Relaxed structures: Fm-3m LiBr(110) on F-43m AlP(110)

2 cells of LiBr(110) on 2 of AlP(110), with [1-12] along [1-1-2]; the film is strained by +0.4% and +0.4% in the plane and −0.1% along its normal. The learned potential PET-MAD placed the film on the substrate, for up to three pairs of terminations. DFT then relaxed up to 6 Å on each side of the interface, with the rest of the substrate held and the rest of the film rigid, and the same atoms of each slab alone.

The interface (20 Al, 20 Br, 20 Li and 20 P atoms), relaxed in r2SCAN+rVV10:
80
Lattice="3.8633 5.4636 0 -3.8633 5.4636 0 0 0 50.4" pbc="T T F"
P -0.005 1.223 6.787
P -0.005 6.686 6.787
Al -1.936 7.79 7.394
Al 1.927 7.79 7.394
Al -0.001 0.003 8.809
Al -0.001 5.466 8.809
P -1.934 4.099 8.903
P 1.93 4.099 8.903
P 0 1.342 10.802
P 0 6.806 10.802
Al -1.93 8.181 10.841
Al 1.933 8.181 10.841
Al 0 0 12.749
P -1.932 4.098 12.749
P 1.932 4.098 12.749
Al 0 5.464 12.749
P 0 1.366 14.68
Al -1.932 2.732 14.68
Al 1.932 2.732 14.68
P 0 6.83 14.68
Al 0 0 16.612
P -1.932 4.098 16.612
P 1.932 4.098 16.612
Al 0 5.464 16.612
P 0 1.366 18.544
Al -1.932 2.732 18.544
Al 1.932 2.732 18.544
P 0 6.83 18.544
P -1.93 4.086 20.485
P 1.934 4.087 20.484
Al 0.001 5.456 20.467
Al 0.002 10.92 20.467
P 0.004 1.387 22.388
P 0.003 6.85 22.388
Al -1.929 2.752 22.457
Al 1.935 2.753 22.456
Al 0.007 5.305 24.131
Al 0.006 10.769 24.131
P -1.925 3.998 24.44
P 1.938 3.997 24.44
Br 0.012 0.965 26.398
Li 0.027 3.511 26.397
Br 0.012 6.429 26.398
Li 0.029 8.975 26.397
Br -1.912 3.626 28.322
Br 1.952 3.626 28.322
Li -1.914 6.321 28.305
Li 1.95 6.32 28.305
Br 0.02 0.894 30.199
Li 0.021 3.625 30.225
Br 0.02 6.358 30.199
Li 0.021 9.089 30.225
Br -1.911 3.626 32.135
Br 1.953 3.626 32.135
Li -1.911 6.358 32.135
Li 1.953 6.358 32.135
Br 0.021 0.895 34.057
Li 0.021 3.626 34.057
Br 0.021 6.358 34.057
Li 0.021 9.09 34.057
Br -1.911 3.626 35.98
Br 1.953 3.626 35.98
Li -1.911 6.358 35.98
Li 1.953 6.358 35.98
Br 0.021 0.895 37.902
Li 0.021 3.626 37.902
Br 0.021 6.358 37.902
Li 0.021 9.09 37.902
Li -1.91 6.361 39.72
Li 1.953 6.361 39.72
Br -1.912 3.622 39.806
Br 1.952 3.622 39.806
Br 0.025 0.897 41.689
Br 0.025 6.361 41.689
Li 0.033 3.633 41.915
Li 0.033 9.097 41.915
Li -1.907 6.359 43.306
Li 1.956 6.359 43.306
Br -1.902 3.621 43.678
Br 1.962 3.621 43.678

The strained slab of Fm-3m LiBr(110) alone (20 Br and 20 Li atoms), relaxed in r2SCAN+rVV10:
40
Lattice="3.8633 5.4636 0 -3.8633 5.4636 0 0 0 30.72" pbc="T T F"
Br 0.025 0.903 6.7
Br 0.025 6.367 6.7
Li 0.023 3.636 7.072
Li 0.023 9.099 7.072
Li -1.906 6.374 8.464
Li 1.958 6.374 8.464
Br -1.908 3.64 8.689
Br 1.955 3.64 8.689
Br 0.024 0.907 10.573
Br 0.024 6.37 10.573
Li 0.025 3.643 10.654
Li 0.025 9.107 10.654
Br -1.907 3.639 12.476
Br 1.956 3.639 12.476
Li -1.907 6.371 12.476
Li 1.956 6.37 12.476
Br 0.025 0.907 14.399
Li 0.025 3.639 14.399
Br 0.025 6.371 14.399
Li 0.025 9.102 14.399
Br -1.907 3.639 16.321
Br 1.956 3.639 16.321
Li -1.907 6.371 16.321
Li 1.956 6.37 16.321
Br 0.025 0.907 18.244
Li 0.025 3.639 18.244
Br 0.025 6.371 18.244
Li 0.025 9.102 18.244
Br -1.908 3.634 20.147
Br 1.955 3.634 20.147
Li -1.906 6.374 20.061
Li 1.957 6.374 20.061
Br 0.028 0.91 22.03
Br 0.028 6.373 22.03
Li 0.036 3.646 22.257
Li 0.036 9.109 22.257
Li -1.904 6.371 23.648
Li 1.959 6.371 23.648
Br -1.898 3.633 24.02
Br 1.965 3.633 24.02
